Relaxed point defects in SrPr2O4 (Pnma)

Each is one defect in a periodic cell, named by the atoms that it adds and removes. Nearby atoms may have rearranged, and its site needn't be the most stable one. Unless it was free, the lattice is the bulk crystal's, which may come from another functional.

One O vacancy (O47Pr24Sr12, charge +2), relaxed in HSE06:
83
Lattice="10.1199 0 0 0 10.9135 0 0 0 12.3515" pbc="T T T"
O 8.734 0.906 0.038
O 1.378 6.363 0.147
O 1.396 2.71 0.203
O 1.396 10.026 0.205
O 4.46 2.721 0.991
O 4.417 6.365 0.987
O 4.46 10.013 0.992
Pr 6.143 0.909 1.322
Pr 9.406 2.861 1.339
Pr 6.021 4.554 1.315
Pr 6.021 8.177 1.316
Pr 9.405 9.868 1.338
Pr 9.489 6.365 1.533
Sr 2.814 0.909 1.839
Sr 2.578 4.535 1.8
Sr 2.579 8.198 1.8
O 7.314 6.364 2.31
O 7.351 2.714 2.37
O 7.351 10.019 2.369
O 0.025 4.528 2.691
O 0.023 8.202 2.692
O 5.057 0.908 3.468
O 5.075 4.544 3.484
O 5.076 8.19 3.483
O 2.195 2.636 3.782
O 2.224 6.364 3.843
O 2.195 10.093 3.781
Sr 7.635 4.539 4.333
Sr 7.637 8.196 4.332
Sr 7.574 0.91 4.479
Pr 4.375 2.737 4.674
Pr 4.389 6.366 4.675
Pr 4.375 9.994 4.676
Pr 0.983 4.539 4.851
Pr 0.983 8.191 4.85
Pr 1.134 0.908 5.11
O 9.54 2.597 5.163
O 9.498 6.362 5.158
O 9.54 10.132 5.162
O 6.437 2.708 5.981
O 6.469 6.363 5.997
O 6.437 10.025 5.981
O 3.518 0.906 6.263
O 3.6 4.537 6.271
O 3.601 8.196 6.271
O 0.641 4.535 7.201
O 0.64 8.196 7.2
O 0.717 0.907 7.335
Pr 9.168 2.731 7.531
Pr 9.145 6.365 7.484
Pr 9.168 10 7.53
Pr 5.693 0.909 7.61
Pr 5.713 4.546 7.582
Pr 5.712 8.186 7.583
Sr 2.495 6.365 7.939
Sr 2.502 2.753 8.038
Sr 2.502 9.981 8.038
O 7.845 0.907 8.442
O 7.857 4.538 8.453
O 7.856 8.194 8.453
O 5.015 2.73 8.806
O 4.994 6.365 8.778
O 5.015 10.002 8.805
O 9.995 6.365 9.74
O 10.007 2.723 9.758
O 10.009 10.009 9.758
O 2.807 4.535 10.044
O 2.806 8.198 10.044
O 2.828 0.907 10.09
Sr 7.503 2.733 10.464
Sr 7.498 6.367 10.469
Sr 7.503 10.002 10.463
Pr 0.683 0.909 10.932
Pr 0.675 4.56 10.873
Pr 0.674 8.171 10.872
Pr 4.129 2.724 11.018
Pr 4.108 6.366 10.993
Pr 4.13 10.008 11.019
O 5.782 0.907 11.317
O 5.747 4.564 11.309
O 5.748 8.171 11.31
O 8.708 4.467 12.302
O 8.71 8.259 12.301

One O vacancy (O47Pr24Sr12, charge +1, atomic moments summing to 0.3 μB), loosely relaxed in HSE06:
83
Lattice="10.1199 0 0 0 10.9135 0 0 0 12.3515" pbc="T T T"
O 1.398 6.364 0.139
O 1.403 2.734 0.171
O 1.402 9.998 0.171
O 4.439 2.728 0.988
O 4.41 6.366 0.992
O 4.438 10.007 0.989
Pr 6.097 0.909 1.308
Pr 6.028 4.548 1.313
Pr 6.027 8.186 1.314
Pr 9.436 2.809 1.404
Pr 9.437 9.924 1.403
Pr 9.474 6.367 1.482
Sr 2.745 0.912 1.843
Sr 2.576 4.545 1.803
Sr 2.579 8.193 1.804
O 7.329 2.726 2.33
O 7.31 6.365 2.3
O 7.33 10.008 2.332
O 0.025 4.546 2.674
O 0.024 8.188 2.676
O 5.065 0.91 3.471
O 5.086 4.545 3.493
O 5.085 8.191 3.491
O 2.219 2.686 3.815
O 2.218 10.051 3.815
O 2.233 6.365 3.85
Sr 7.642 4.543 4.33
Sr 7.643 8.195 4.33
Sr 7.593 0.911 4.432
Pr 4.385 2.732 4.69
Pr 4.399 6.367 4.684
Pr 4.385 10.003 4.692
Pr 0.976 4.542 4.848
Pr 0.977 8.192 4.847
Pr 1.041 0.911 4.977
O 9.502 2.669 5.162
O 9.488 6.364 5.16
O 9.502 10.067 5.16
O 6.454 2.724 5.996
O 6.473 6.364 6.001
O 6.454 10.012 5.997
O 3.584 0.909 6.276
O 3.618 4.547 6.284
O 3.617 8.189 6.283
O 0.692 0.908 7.238
O 0.648 4.547 7.199
O 0.646 8.188 7.196
Pr 9.16 2.728 7.516
Pr 9.15 6.367 7.495
Pr 9.159 10.005 7.515
Pr 5.705 0.911 7.611
Pr 5.716 4.552 7.6
Pr 5.714 8.183 7.601
Sr 2.487 2.741 8.01
Sr 2.494 6.367 7.96
Sr 2.486 9.995 8.012
O 7.858 0.908 8.455
O 7.865 4.539 8.461
O 7.863 8.196 8.462
O 4.997 2.731 8.796
O 5.008 6.366 8.796
O 4.993 10.004 8.793
O 10.045 2.718 9.723
O 10.007 6.366 9.735
O 10.047 10.016 9.723
O 2.809 4.546 10.037
O 2.809 8.188 10.038
O 2.818 0.909 10.066
Sr 7.536 2.726 10.505
Sr 7.506 6.371 10.476
Sr 7.538 10.014 10.509
Pr 0.675 0.91 10.929
Pr 0.666 4.549 10.883
Pr 0.666 8.184 10.883
Pr 4.115 2.725 11.008
Pr 4.098 6.366 11.001
Pr 4.116 10.008 11.009
O 5.753 0.907 11.31
O 5.737 4.557 11.311
O 5.737 8.179 11.312
O 8.704 0.905 12.288
O 8.71 4.473 12.268
O 8.711 8.255 12.267

One O vacancy (O47Pr24Sr12), relaxed in HSE06:
83
Lattice="10.1199 0 0 0 10.9135 0 0 0 12.3515" pbc="T T T"
O 1.409 6.364 0.14
O 1.41 2.769 0.156
O 1.41 9.962 0.154
O 4.426 2.737 1.001
O 4.395 6.365 1.01
O 4.426 9.997 1.003
Pr 6.088 0.91 1.318
Pr 6.021 4.55 1.321
Pr 6.021 8.183 1.322
Pr 9.451 6.367 1.449
Pr 9.464 2.753 1.484
Pr 9.464 9.98 1.486
Sr 2.707 0.912 1.841
Sr 2.569 4.55 1.811
Sr 2.57 8.186 1.809
O 7.316 2.758 2.305
O 7.306 6.365 2.313
O 7.317 9.976 2.307
O 0.046 4.561 2.661
O 0.051 8.172 2.66
O 5.079 0.909 3.491
O 5.099 4.545 3.52
O 5.099 8.191 3.521
O 2.224 2.703 3.844
O 2.222 10.034 3.844
O 2.242 6.365 3.868
Sr 7.638 4.547 4.35
Sr 7.604 0.909 4.402
Sr 7.637 8.186 4.351
Pr 4.386 2.73 4.718
Pr 4.397 6.367 4.709
Pr 4.384 10.005 4.72
Pr 0.964 0.911 4.86
Pr 0.972 4.549 4.859
Pr 0.972 8.186 4.858
O 9.469 2.734 5.162
O 9.478 6.365 5.168
O 9.468 10.002 5.157
O 6.463 2.734 6.019
O 6.474 6.365 6.03
O 6.464 10.003 6.02
O 3.649 0.909 6.315
O 3.626 4.543 6.306
O 3.625 8.193 6.307
O 0.648 0.907 7.188
O 0.655 4.549 7.203
O 0.651 8.188 7.201
Pr 9.155 2.729 7.512
Pr 9.148 6.367 7.506
Pr 9.154 10.006 7.511
Pr 5.71 0.91 7.637
Pr 5.714 4.546 7.625
Pr 5.713 8.189 7.627
Sr 2.474 2.728 8.007
Sr 2.475 6.367 7.995
Sr 2.473 10.009 8.007
O 7.869 0.909 8.469
O 7.867 4.544 8.484
O 7.865 8.191 8.485
O 4.994 2.729 8.818
O 4.995 6.366 8.808
O 4.992 10.007 8.817
O 10.066 2.709 9.714
O 10.058 6.365 9.701
O 10.067 10.027 9.713
O 2.809 4.549 10.031
O 2.809 8.186 10.032
O 2.808 0.909 10.069
Sr 7.55 2.73 10.537
Sr 7.531 6.369 10.518
Sr 7.551 10.007 10.539
Pr 0.656 4.545 10.89
Pr 0.654 8.19 10.889
Pr 0.663 0.91 10.957
Pr 4.097 2.734 11.019
Pr 4.087 6.366 11.015
Pr 4.097 9.999 11.02
O 5.723 0.908 11.332
O 5.714 4.559 11.323
O 5.713 8.177 11.325
O 8.68 0.908 12.238
O 8.697 4.532 12.203
O 8.697 8.205 12.2

One interstitial Pr atom (O48Pr25Sr12, charge +2, atomic moments summing to 0.5 μB), loosely relaxed in r2SCAN:
85
Lattice="10.1199 0 0 0 10.9135 0 0 0 12.3515" pbc="T T T"
O 8.551 0.879 0.093
O 1.499 2.732 0.088
O 8.565 4.594 0.063
O 1.74 6.185 0.162
O 8.46 8.171 0.247
O 1.736 10.189 0.191
O 4.557 6.379 1.02
O 4.56 9.997 1.04
O 4.448 2.734 1.071
Pr 6.187 8.185 1.243
Pr 6.099 0.928 1.341
Pr 6.083 4.538 1.307
Pr 9.483 2.737 1.464
Pr 9.366 6.248 1.788
Pr 9.373 10.12 1.798
Sr 2.681 0.925 1.885
Sr 2.685 4.544 1.871
Sr 3.008 8.185 2.016
O 0.499 8.18 2.19
O 7.381 2.755 2.462
O 7.265 6.342 2.544
O 7.275 10.009 2.548
O 0.24 1.011 2.673
O 0.269 4.459 2.654
O 5.129 4.529 3.535
O 5.085 8.18 3.507
O 5.159 0.935 3.562
O 2.309 2.717 3.92
O 2.358 6.366 3.852
O 2.335 10.023 3.869
Sr 7.641 0.988 4.406
Sr 7.616 4.436 4.355
Sr 7.514 8.193 4.384
Pr 1.002 8.182 4.637
Pr 4.484 10.017 4.747
Pr 4.437 2.732 4.774
Pr 4.489 6.349 4.754
O 9.412 6.374 4.784
O 9.436 9.95 4.776
Pr 1.035 0.943 4.87
Pr 1.062 4.522 4.87
O 9.519 2.795 5.169
O 6.623 6.319 6.125
O 6.581 9.955 6.123
O 6.541 2.778 6.154
O 3.619 0.9 6.335
O 3.58 4.558 6.33
O 3.711 8.191 6.382
O 0.539 8.076 6.888
Pr 8.85 6.232 7.12
O 0.556 4.673 7.22
Pr 8.891 10.189 7.168
O 0.617 0.777 7.256
Pr 9.064 2.695 7.52
Pr 5.753 0.942 7.696
Pr 5.672 4.514 7.755
Sr 2.587 6.192 7.826
Pr 5.726 8.196 7.769
Sr 2.648 10.195 7.847
Sr 2.386 2.717 8.091
O 8.04 8.126 8.417
O 7.839 4.583 8.567
O 7.843 0.87 8.71
O 4.856 6.378 8.822
O 4.902 10.026 8.832
O 4.898 2.695 8.858
Pr 0.381 8.224 9.098
O 10.016 2.729 9.744
O 2.707 0.901 9.922
O 2.714 4.548 9.895
O 2.501 8.208 10.164
O 9.848 6.528 10.263
O 9.816 9.854 10.339
Sr 7.474 2.717 10.566
Sr 7.478 6.339 10.615
Sr 7.454 10.06 10.648
Pr 0.655 0.913 10.981
Pr 0.66 4.553 10.963
Pr 4.003 2.726 11.083
Pr 3.969 6.354 11.061
Pr 3.981 10.032 11.081
O 5.656 8.187 11.216
O 5.65 0.951 11.319
O 5.655 4.517 11.271
Pr 0.709 8.189 12.022

Sr in place of one Pr atom (O96Pr47Sr25, charge -1), relaxed in r2SCAN:
168
Lattice="-10.1199 -10.9135 0 10.1199 -10.9135 0 -10.1199 0 12.3515" pbc="T T T"
O 1.502 -19.088 0.067
O 1.497 -15.456 0.085
O -8.618 -11.834 0.068
O 1.497 -11.819 0.084
O 1.497 -8.189 0.084
O 1.497 -4.551 0.085
O -5.677 -15.459 1.046
O 4.442 -15.463 1.046
O -5.669 -11.826 1.04
O 4.438 -11.825 1.044
O -5.669 -8.183 1.04
O 4.438 -8.184 1.043
Pr -4.019 -17.279 1.294
Pr -4.018 -13.639 1.297
Pr 6.101 -13.644 1.295
Pr -4.03 -10.005 1.295
Pr 6.103 -10.005 1.296
Pr -4.018 -6.371 1.297
Pr -0.614 -19.099 1.459
Pr -0.62 -15.46 1.461
Pr -0.617 -11.819 1.457
Pr -0.617 -8.19 1.456
Pr -0.62 -4.55 1.461
Pr -0.613 -0.91 1.461
Sr 2.638 -17.287 1.833
Sr -7.482 -13.636 1.833
Sr 2.639 -13.642 1.832
Sr 2.633 -10.004 1.82
Sr 2.639 -6.367 1.832
Sr -7.505 -10.004 1.881
O -2.76 -19.099 2.356
O -2.757 -15.461 2.366
O -2.752 -11.819 2.369
O -2.753 -8.191 2.369
O -2.758 -4.549 2.365
O -2.759 -0.911 2.357
O 0.129 -17.273 2.627
O 0.137 -13.639 2.632
O -9.973 -10.004 2.569
O 0.138 -10.005 2.635
O 0.137 -6.37 2.632
O 0.13 -2.737 2.627
O -4.935 -17.275 3.516
O -4.898 -13.639 3.534
O -4.926 -10.004 3.522
O 5.203 -10.004 3.517
O -4.898 -6.369 3.534
O -4.935 -2.735 3.516
O -7.774 -11.904 3.735
O -7.774 -8.105 3.735
O -7.82 -15.464 3.785
O 2.299 -15.458 3.785
O 2.302 -11.822 3.783
O 2.302 -8.186 3.783
Sr -2.43 -17.278 4.335
Sr -2.42 -13.638 4.334
Sr -12.505 -10.004 4.335
Sr -2.424 -10.004 4.332
Sr -2.42 -6.371 4.334
Sr -2.43 -2.732 4.335
Pr -5.676 -19.101 4.69
Pr -5.687 -15.452 4.695
Pr -5.691 -11.821 4.7
Pr 4.444 -11.821 4.689
Pr -5.691 -8.188 4.7
Pr -5.687 -4.557 4.695
Pr 1.042 -13.651 4.863
Pr -9.097 -13.607 4.853
Sr -9.086 -10.004 4.863
Pr 1.044 -10.004 4.863
Pr -9.097 -6.401 4.853
Pr 1.042 -6.357 4.863
O -0.623 -15.451 5.111
O -10.817 -11.91 5.124
O -0.613 -11.822 5.111
O -0.613 -8.187 5.111
O -10.817 -8.099 5.124
O -0.623 -4.558 5.111
O -3.602 -19.105 6.079
O -3.567 -15.467 6.073
O -13.722 -11.817 6.079
O -3.538 -11.828 6.084
O -3.538 -8.182 6.084
O -3.567 -4.543 6.073
O -6.568 -17.278 6.261
O -6.55 -13.637 6.275
O -6.494 -10.003 6.302
O 3.541 -10.004 6.256
O -6.55 -6.371 6.275
O -6.567 -2.73 6.26
O -9.508 -17.278 7.221
O -9.494 -13.638 7.231
O 0.612 -13.645 7.22
O 0.61 -10.004 7.218
O -9.495 -6.371 7.231
O -9.527 -10.004 7.32
Pr -1.046 -15.473 7.466
Pr -11.165 -15.45 7.466
Pr -11.16 -11.813 7.47
Pr -1.051 -11.825 7.465
Pr -11.16 -8.196 7.47
Pr -1.051 -8.184 7.465
Pr -4.453 -17.283 7.641
Pr -4.444 -13.643 7.638
Pr -14.58 -10.004 7.639
Pr -4.438 -10.005 7.647
Pr -4.445 -6.366 7.639
Pr -4.453 -2.725 7.64
Sr -7.71 -19.096 8.002
Sr -7.703 -15.447 7.997
Sr -7.698 -11.803 7.989
Sr 2.41 -11.826 8.002
Sr -7.698 -8.207 7.988
Sr -7.703 -4.562 7.997
O -12.437 -13.645 8.548
O -2.304 -13.648 8.547
O -12.437 -6.364 8.548
O -2.305 -6.361 8.547
O -12.45 -10.005 8.555
O -2.293 -10.005 8.556
O -5.216 -19.097 8.819
O -5.201 -15.459 8.817
O -15.336 -11.826 8.819
O -5.186 -11.826 8.826
O -5.186 -8.183 8.827
O -5.201 -4.549 8.817
O -10.259 -19.098 9.69
O -10.264 -15.456 9.692
O -10.293 -11.837 9.721
O -0.139 -11.824 9.691
O -10.295 -8.171 9.722
O -10.264 -4.552 9.692
O -7.375 -20.918 9.958
O -7.372 -17.273 9.959
O -7.369 -13.638 9.964
O -7.368 -10.004 9.967
O -7.369 -6.37 9.964
O -7.372 -2.735 9.958
Sr -12.765 -15.46 10.504
Sr -12.774 -11.825 10.505
Sr -2.644 -11.824 10.505
Sr -12.775 -8.184 10.504
Sr -2.644 -8.185 10.504
Sr -12.765 -4.548 10.504
Pr -9.52 -10.004 10.843
Pr -9.51 -20.918 10.871
Pr -9.511 -17.278 10.864
Pr -9.507 -13.643 10.872
Pr -9.508 -6.366 10.871
Pr -9.511 -2.73 10.865
Pr -6.11 -15.461 11.04
Pr -16.24 -11.823 11.046
Pr -6.11 -11.821 11.039
Pr -16.241 -8.185 11.045
Pr -6.111 -8.187 11.039
Pr -6.11 -4.547 11.04
O -14.574 -13.644 11.291
O -4.451 -13.643 11.293
O -14.58 -10.004 11.29
O -4.45 -10.004 11.292
O -14.574 -6.364 11.291
O -4.451 -6.366 11.293
O -11.627 -17.271 12.232
O -11.629 -13.642 12.248
O -11.626 -10.005 12.243
O -1.515 -10.005 12.227
O -11.629 -6.368 12.248
O -11.627 -2.739 12.232
